Relaxed surfaces of Al2STe2 (Cc)

Miller indices refer to the conventional cell with roughly a = 7.0 Å, b = 12.2 Å, c = 7.0 Å, beta = 108.6°. A slab's termination, or an adsorbate's site, needn't be the most stable one. Unless it was free, the lattice is the bulk crystal's, which may come from another functional.

A (010) slab (12 Al, 6 S and 12 Te atoms), relaxed in r2SCAN+rVV10:
30
Lattice="6.9788 0 0 2.2867 6.7669 0 0 0 30.7391" pbc="T T F"
Te 2.513 4.119 6.941
S 4.862 0.776 7.437
Al 9 6.446 7.728
Te 5.942 4.084 9.047
Al 6.079 6.704 9.186
Al 1.548 3.445 9.265
Te 1.328 0.789 9.459
S 2.463 4.18 11.14
Al 4.526 3.426 11.206
Te 4.923 0.801 11.422
Te 6.075 4.176 13.233
Al 3.374 0.025 13.431
S 1.316 0.792 13.468
Te 2.432 4.091 15.149
Al 2.604 6.731 15.25
Al 4.95 3.348 15.489
Te 4.778 0.708 15.59
Al 8.006 3.408 17.308
S 5.948 4.175 17.271
Te 1.442 0.793 17.506
Te 2.577 4.184 19.317
Al 6.872 0.043 19.533
S 4.809 0.796 19.599
Te 5.961 4.173 21.28
Al 3.894 0.061 21.474
Al 1.446 3.32 21.553
Te 1.31 0.701 21.693
Al 4.368 3.062 23.011
S 2.516 4.16 23.302
Te 4.86 0.735 23.798

A (010) slab (12 Al, 6 S and 12 Te atoms), relaxed in r2SCAN+rVV10:
30
Lattice="6.9788 0 0 2.2867 6.7669 0 0 0 32.3233" pbc="T T F"
Te 7.012 2.874 6.995
Al 2.221 2.771 8.215
S 3.505 4.509 8.221
Te 3.915 0.788 8.699
Al 5.181 3.165 8.791
Te 6.202 4.098 11.051
Al 5.463 6.672 11.069
S 1.084 0.586 11.193
Te 2.441 3.892 12.916
Al 2.443 6.531 13.002
Te 4.64 0.584 13.215
Al 4.972 3.207 13.23
S 5.945 3.983 15.044
Al 7.988 3.186 15.065
Te 1.372 0.561 15.218
Te 2.515 3.944 17.106
S 4.801 0.599 17.279
Al 9.131 6.57 17.258
Te 5.783 3.967 19.108
Al 6.115 6.59 19.094
Al 1.3 3.147 19.322
Te 1.298 0.509 19.407
S 2.228 3.97 21.13
Te 5.058 0.715 21.272
Al 4.32 3.289 21.255
Al 6.324 6.548 23.532
Te 5.058 4.171 23.624
S 2.362 1.125 24.103
Al 3.364 6.154 24.109
Te 8.155 6.258 25.328

A (100) slab (16 Al, 8 S and 16 Te atoms), relaxed in r2SCAN+rVV10 with the first 12 atoms held:
40
Lattice="7.1428 0 0 0 12.2091 0 0 0 28.2784" pbc="T T F"
Al 1.366 1.093 13.308
Al 4.938 11.116 13.308
Al 4.854 3.177 13.741
Al 1.282 9.032 13.741
Te 0.268 3.252 14.422
S 3.751 4.96 14.419
S 0.179 7.249 14.419
Te 3.839 8.957 14.422
Te 3.714 0.917 14.537
Te 0.143 11.292 14.537
Al 3.821 5.011 16.614
Al 0.249 7.198 16.614
Te 2.35 2.915 7.683
Te 5.922 9.294 7.683
S 6.235 5.22 8.097
S 2.664 6.989 8.097
Al 1.419 5.084 8.509
Al 4.991 7.125 8.509
Al 2.474 2.654 10.247
Al 6.045 9.555 10.247
Al 5.987 4.918 10.353
Al 2.415 7.291 10.353
S 1.261 1.065 11.075
Te 4.978 2.689 11.083
Te 1.407 9.52 11.083
S 4.833 11.144 11.075
Te 1.333 5.046 11.323
Te 4.904 7.163 11.323
Al 0.347 2.922 17.154
Al 3.918 9.287 17.154
S 6.211 1.15 17.506
S 2.639 11.059 17.506
Te 2.806 2.952 17.822
Te 6.199 5.145 17.796
Te 2.628 7.064 17.796
Te 6.377 9.257 17.822
Al 6.645 0.35 19.492
Al 3.073 11.859 19.492
Te 1.471 0.941 20.948
Te 5.042 11.268 20.948

A (110) slab (12 Al, 6 S and 12 Te atoms), relaxed in r2SCAN+rVV10 with the first 15 atoms held:
30
Lattice="7.0315 0 0 1.1348 7.0521 0 0 0 31.3246" pbc="T T F"
Al 5.711 5.214 11.57
Te 3.193 4.38 11.693
Te 4.219 0.597 12.567
Al 6.736 1.346 12.944
Te 6.887 3.912 13.578
S 0.758 0.059 14.388
S 3.313 3.266 15.479
Al 5.354 4.054 15.731
Al 6.813 0.288 16.343
Te 5.376 6.641 16.294
Al 2.247 3.508 17.384
Te 6.761 2.674 17.507
Te 1.89 5.944 18.381
Al 4.407 6.693 18.758
Te 3.424 2.206 19.391
Te 3.121 5.741 7.498
S 4.361 2.008 8.659
Al 4.528 4.174 8.907
S 6.651 4.995 9.579
Al 1.871 5.791 9.718
Te 0.667 1.294 10.435
Al 3.246 1.906 10.537
S 5.532 5.428 20.132
S 6.988 1.449 21.24
Al 1.891 2.503 21.6
Te 1.928 5.002 22.136
Al 4.47 5.551 22.096
Al 5.559 2.227 22.663
Te 3.352 0.957 23.238
Te 5.714 4.31 24.047

A (130) slab (12 Al, 6 S and 12 Te atoms), relaxed in r2SCAN+rVV10 with the first 14 atoms held:
30
Lattice="7.1428 0 0 -3.3513 11.6455 0 0 0 25.0529" pbc="T T F"
Al 1.282 4.236 10.596
Te 4.831 1.045 10.991
Te 3.839 4.776 11.016
S 2.633 8.693 10.953
Al 3.737 7.182 12.115
Al 2.704 10.59 12.059
Te -0.849 7.801 12.409
S 0.179 3.878 12.469
Te 1.26 0.083 12.554
Al 0.249 5.721 13.663
Al -0.952 9.866 14.061
S 3.751 2.678 14.419
Te 2.597 6.675 14.457
Te 1.605 10.407 14.482
Te 3.018 10.756 7.409
S 4.933 3.005 7.581
Al 6.089 1.391 8.579
Te 1.454 2.147 8.929
Al 5.425 4.627 8.93
Te 0.354 6.03 8.918
S -0.634 9.832 9.136
Al 1.512 10.089 9.291
Al 2.412 0.069 10.224
Al 4.29 4.667 14.971
Al 4.911 1.226 15.746
S -2.118 9.613 15.884
Te -0.845 5.698 16.028
Te 0.172 1.998 16.262
Al -1.75 11.632 16.695
Te 3.751 0.504 17.931
